Relaxed structures: P63/mmc WS2(0001) on I-42m Cu2WS4(001)

10 cells of WS2(0001) on 3 of Cu2WS4(001), with [1-100] along [100]; the film is strained by +2.2% and −1.6% in the plane and +0.4% along its normal. The learned potential PET-MAD placed the film on the substrate, for up to three pairs of terminations. DFT then relaxed up to 6 Å on each side of the interface, with the rest of the substrate held and the rest of the film rigid, and the same atoms of each slab alone.

The strained slab of P63/mmc WS2(0001) alone (80 S and 40 W atoms), relaxed in r2SCAN+rVV10:
120
Lattice="5.3975 0 0 0 16.1924 0 0 0 35.84" pbc="T T F"
S 0.018 0.552 7.033
S 2.717 2.172 7.033
S 0.018 3.791 7.033
S 2.717 5.41 7.033
S 0.018 7.03 7.033
S 2.717 8.649 7.033
S 0.018 10.268 7.033
S 2.718 11.887 7.033
S 0.018 13.507 7.033
S 2.717 15.126 7.033
W 1.83 0.553 8.592
W 4.529 2.172 8.592
W 1.83 3.791 8.592
W 4.529 5.41 8.592
W 1.831 7.03 8.592
W 4.529 8.649 8.592
W 1.831 10.268 8.592
W 4.529 11.887 8.592
W 1.83 13.507 8.592
W 4.529 15.126 8.592
S 0.019 0.552 10.149
S 2.717 2.172 10.149
S 0.019 3.791 10.149
S 2.717 5.41 10.149
S 0.019 7.029 10.149
S 2.717 8.649 10.149
S 0.019 10.268 10.149
S 2.717 11.887 10.149
S 0.019 13.507 10.149
S 2.717 15.126 10.149
S 3.574 0.552 13.216
S 0.876 2.172 13.216
S 3.574 3.791 13.216
S 0.876 5.41 13.216
S 3.574 7.029 13.216
S 0.876 8.649 13.216
S 3.574 10.268 13.216
S 0.876 11.887 13.216
S 3.574 13.506 13.216
S 0.876 15.126 13.216
W 1.763 0.553 14.775
W 4.462 2.172 14.775
W 1.763 3.792 14.775
W 4.462 5.411 14.775
W 1.763 7.03 14.775
W 4.462 8.649 14.775
W 1.763 10.268 14.775
W 4.462 11.888 14.775
W 1.763 13.507 14.775
W 4.462 15.126 14.775
S 3.573 0.553 16.336
S 0.875 2.172 16.336
S 3.573 3.791 16.336
S 0.875 5.411 16.336
S 3.573 7.03 16.336
S 0.875 8.649 16.336
S 3.573 10.268 16.336
S 0.875 11.888 16.336
S 3.573 13.507 16.336
S 0.875 15.126 16.336
S 1.767 0.553 19.452
S 4.466 2.172 19.452
S 1.767 3.792 19.452
S 4.466 5.411 19.452
S 1.767 7.03 19.452
S 4.466 8.649 19.452
S 1.767 10.269 19.452
S 4.466 11.888 19.452
S 1.767 13.507 19.452
S 4.466 15.126 19.452
W 3.579 0.552 21.011
W 0.88 2.172 21.011
W 3.579 3.791 21.011
W 0.88 5.41 21.011
W 3.579 7.029 21.011
W 0.88 8.649 21.011
W 3.579 10.268 21.011
W 0.88 11.887 21.011
W 3.579 13.506 21.011
W 0.88 15.126 21.011
S 1.769 0.552 22.57
S 4.468 2.171 22.57
S 1.769 3.791 22.57
S 4.468 5.41 22.57
S 1.769 7.029 22.57
S 4.468 8.648 22.57
S 1.769 10.268 22.57
S 4.468 11.887 22.57
S 1.769 13.506 22.57
S 4.468 15.125 22.57
S 3.576 0.554 25.623
S 0.877 2.174 25.623
S 3.576 3.793 25.623
S 0.877 5.412 25.623
S 3.576 7.031 25.623
S 0.877 8.65 25.623
S 3.576 10.27 25.623
S 0.877 11.889 25.623
S 3.576 13.508 25.623
S 0.877 15.127 25.623
W 1.764 0.553 27.182
W 4.462 2.173 27.182
W 1.764 3.792 27.182
W 4.462 5.411 27.182
W 1.764 7.03 27.182
W 4.462 8.65 27.182
W 1.764 10.269 27.182
W 4.462 11.888 27.182
W 1.764 13.507 27.182
W 4.462 15.127 27.182
S 3.574 0.554 28.741
S 0.876 2.173 28.741
S 3.574 3.792 28.741
S 0.876 5.411 28.741
S 3.574 7.03 28.741
S 0.876 8.65 28.741
S 3.574 10.269 28.741
S 0.876 11.888 28.741
S 3.574 13.508 28.741
S 0.876 15.127 28.741
